Relaxed surfaces of La3Al2O7 (I4/mmm)

Miller indices refer to the conventional cell with roughly a = 3.8 Å, c = 20.3 Å. A slab's termination, or an adsorbate's site, needn't be the most stable one. Unless it was free, the lattice is the bulk crystal's, which may come from another functional.

A (001) slab (4 Al, 6 La and 14 O atoms), relaxed in r2SCAN:
24
Lattice="3.7776 0 0 0 3.7776 0 0 0 33.4626" pbc="T T F"
O 0 0 7.863
La 1.889 1.889 7.957
Al 0 0 9.768
O 1.889 0 9.792
O 0 1.889 9.792
O 0 0 11.693
La 1.889 1.889 11.688
Al 0 0 13.598
O 1.889 0 13.599
O 0 1.889 13.599
La 1.889 1.889 15.442
O 0 0 15.579
O 1.889 1.889 17.884
La 0 0 18.02
O 1.889 0 19.864
O 0 1.889 19.864
Al 1.889 1.889 19.864
La 0 0 21.774
O 1.889 1.889 21.769
O 1.889 0 23.67
O 0 1.889 23.67
Al 1.889 1.889 23.695
La 0 0 25.505
O 1.889 1.889 25.6

A (103) slab (16 Al, 24 La and 56 O atoms), relaxed in r2SCAN with the first 34 atoms held:
96
Lattice="7.5551 0 0 -1.8888 11.5581 0 0 0 28.8098" pbc="T T F"
O 0 11.359 12.042
O 3.778 11.359 12.042
La 1.889 4.579 12.563
La 5.666 4.579 12.563
O 0 8.78 12.759
O 3.778 8.78 12.759
La 0 1.423 12.955
La 3.778 1.423 12.955
O 0 6.201 13.475
O 3.778 6.201 13.475
Al 0 10.443 13.694
O 1.889 10.433 13.688
Al 3.778 10.443 13.694
O 5.666 10.433 13.688
O 0 3.551 14.152
O 3.778 3.551 14.152
La 1.889 7.854 14.405
La 5.666 7.854 14.405
O 1.889 0.599 14.658
O 5.666 0.599 14.658
Al 0 5.265 15.116
O 1.889 5.275 15.121
Al 3.778 5.265 15.116
O 5.666 5.275 15.121
O 0 9.507 15.335
O 3.778 9.507 15.335
La 1.889 2.727 15.855
La 5.666 2.727 15.855
O 0 6.928 16.051
O 3.778 6.928 16.051
La 1.889 11.129 16.247
La 5.666 11.129 16.247
O 0 4.349 16.768
O 3.778 4.349 16.768
O -0.831 9.577 7.324
La -1.77 11.525 7.913
Al 3.654 8.959 8.542
O 1.933 4.376 8.62
O 5.597 4.395 8.628
O 1.877 8.93 8.643
Al 0.181 9.221 8.636
O 1.689 1.552 8.719
O 5.868 1.601 8.716
La 3.785 2.992 9.205
La 5.541 6.449 9.261
La 1.909 6.403 9.357
O 4.046 10.536 9.441
La -0.021 3.213 9.487
O -0.141 10.6 9.664
O -0.185 7.982 9.958
O 3.822 8.059 10.222
Al 5.688 0.729 10.316
O 3.806 0.705 10.431
Al 1.899 0.755 10.388
O -0.002 0.768 10.558
O 0.026 5.382 10.879
O 3.752 5.405 10.881
La 1.933 9.804 11.127
La 5.664 9.742 11.21
O 1.958 2.498 11.371
O 5.62 2.523 11.379
Al -0.023 7.099 11.811
Al 3.778 7.115 11.833
O 5.673 7.114 11.85
O 1.855 7.171 11.786
O 5.7 8.538 17.024
Al 0.023 8.61 16.999
O 1.882 8.595 16.96
Al 3.777 8.594 16.977
O 3.824 1.627 17.431
O -0.069 1.652 17.438
La 1.891 5.967 17.6
La 5.623 5.904 17.683
O -0.026 10.327 17.931
O 3.804 10.303 17.928
O 1.891 3.383 18.251
Al -0.01 3.396 18.421
O 5.638 3.445 18.379
Al 3.756 3.421 18.494
O 3.733 7.649 18.588
O 0.185 7.726 18.851
O 0.141 5.109 19.146
La 1.91 0.937 19.323
O 3.509 5.173 19.368
La 2.014 9.259 19.548
La 5.646 9.306 19.453
La 5.659 1.159 19.605
O 3.575 2.549 20.094
O 0.199 2.598 20.09
Al -0.181 6.488 20.174
O 5.678 6.779 20.166
O 1.958 11.314 20.182
O 5.622 11.333 20.19
Al 3.901 6.749 20.268
La 1.77 4.183 20.896
O 0.831 6.131 21.485

A (215) slab (14 Al, 21 La and 49 O atoms), relaxed in r2SCAN with the first 31 atoms held:
84
Lattice="8.4469 0 0 -4.2234 10.9234 0 0 0 26.6659" pbc="T T F"
Al 2.534 1.833 11.734
O 6.757 1.844 11.729
La 4.223 10.724 11.67
La 5.068 3.919 11.775
Al -0.845 6.005 11.816
O 3.379 5.995 11.821
La 1.689 8.038 11.88
O 2.534 0.019 12.494
O 0.845 2.17 12.508
O -0.845 4.246 12.554
O 5.913 6.321 12.6
O 4.223 8.472 12.614
La 5.068 0.454 13.228
Al -0.845 2.486 13.292
O 3.379 2.497 13.287
La 1.689 4.572 13.333
O 0 6.648 13.379
Al 4.223 6.659 13.374
La -1.689 8.691 13.438
O 7.602 0.673 14.052
O 5.913 2.823 14.066
O 4.223 4.899 14.112
O 2.534 6.974 14.158
O 0.845 9.125 14.172
La 1.689 1.107 14.786
O 0 3.15 14.845
Al 4.223 3.139 14.85
La -1.689 5.225 14.891
Al 0.845 7.312 14.932
O 5.068 7.301 14.937
La 3.379 9.344 14.996
O 0.303 8.699 8.321
La 2.301 9.631 8.499
Al 0.806 0.402 8.671
O 4.947 0.561 8.693
Al 5.908 4.711 8.741
La 0.115 6.52 8.744
La 3.395 2.648 8.776
O 1.587 4.524 8.807
O 7.636 0.889 9.419
O 5.841 3.013 9.487
O 4.231 5.02 9.471
O -3.444 9.633 9.53
O 2.531 7.279 9.59
La -0.802 10.067 9.98
O 1.747 1.247 10.095
Al 5.916 1.262 10.096
La 0.008 3.275 10.224
Al 2.543 5.361 10.198
O -1.646 5.361 10.253
La 4.986 7.352 10.314
O 1.744 10.19 10.832
O 4.234 1.503 10.985
O 2.584 3.578 11.007
O -0.851 7.835 11.018
O 0.853 5.679 11.051
O 4.314 1.225 15.534
O 2.526 3.405 15.625
O -2.581 9.908 15.635
O 0.828 5.547 15.693
O -0.877 7.618 15.693
La 6.805 1.768 16.329
O 5.024 3.749 16.401
O 1.719 7.995 16.357
Al 0.816 3.737 16.471
La 3.326 5.899 16.497
Al -2.528 7.846 16.595
La -0.015 9.928 16.938
O 0.709 1.747 16.969
O -0.896 4.022 17.193
O 4.219 8.404 17.19
O 2.664 10.462 17.197
O 5.852 6.12 17.254
Al 5.96 4.455 17.779
O 1.686 4.381 17.927
Al 2.541 8.543 17.883
O -1.743 8.704 17.96
La 3.3 2.724 18.107
La -3.222 10.485 18.119
La 0.366 6.576 18.2
O 3.014 0.513 18.324
O 2.58 6.825 18.478
O 1.004 8.815 18.711
O 5.176 3.618 19.03

A (102) slab (12 Al, 18 La and 42 O atoms), relaxed in r2SCAN:
72
Lattice="3.7776 0 0 0 21.5177 0 0 0 25.8225" pbc="T T F"
O 1.889 7.542 7.634
Al 0 7.81 7.821
O 1.889 18.682 8.027
La 1.889 13.607 8.122
O 0 9.44 8.505
O 1.889 3.093 8.647
La 0 19.897 8.616
La 1.889 5.29 8.866
Al 0 11.218 8.956
O 1.889 0.268 9.15
O 1.889 11.37 9.159
O 1.889 15.74 9.194
O 0 6.932 9.456
Al 1.889 17.627 9.539
La 0 2.027 9.56
O 0 17.73 9.761
La 1.889 8.855 10.119
O 0 13.231 10.051
O 1.889 19.455 10.515
O 0 4.41 10.607
O 0 10.585 10.827
La 0 15.48 10.798
O 0 21.318 11.03
Al 1.889 21.274 10.95
O 1.889 6.298 11.231
Al 0 6.321 11.265
La 1.889 12.246 11.497
O 1.889 17.051 11.511
O 1.889 1.692 11.703
O 0 8.108 11.881
La 0 18.833 12.084
La 1.889 4.008 12.446
O 1.889 14.491 12.527
Al 0 9.888 12.572
O 1.889 9.915 12.558
O 1.889 20.697 12.815
O 0 5.611 13.007
O 0 11.817 13.296
O 0 16.393 13.264
Al 1.889 16.42 13.25
La 0 0.782 13.377
La 1.889 7.475 13.739
O 1.889 18.2 13.941
O 0 3.098 14.119
O 0 9.257 14.312
La 0 14.062 14.326
O 0 20.01 14.592
Al 1.889 19.987 14.558
O 1.889 4.99 14.792
Al 0 5.034 14.872
La 1.889 10.828 15.024
O 1.889 15.723 14.995
O 1.889 0.38 15.215
O 0 6.853 15.308
La 0 17.453 15.703
O 1.889 13.077 15.772
O 1.889 8.578 16.061
La 1.889 2.764 16.262
Al 0 8.681 16.283
O 1.889 19.376 16.366
O 0 10.568 16.628
O 0 4.522 16.673
O 0 14.938 16.663
Al 1.889 15.09 16.867
La 0 21.018 16.956
O 0 1.697 17.176
La 1.889 6.411 17.207
O 1.889 16.868 17.317
La 0 12.701 17.7
O 0 7.626 17.795
Al 1.889 18.498 18.002
O 0 18.766 18.189
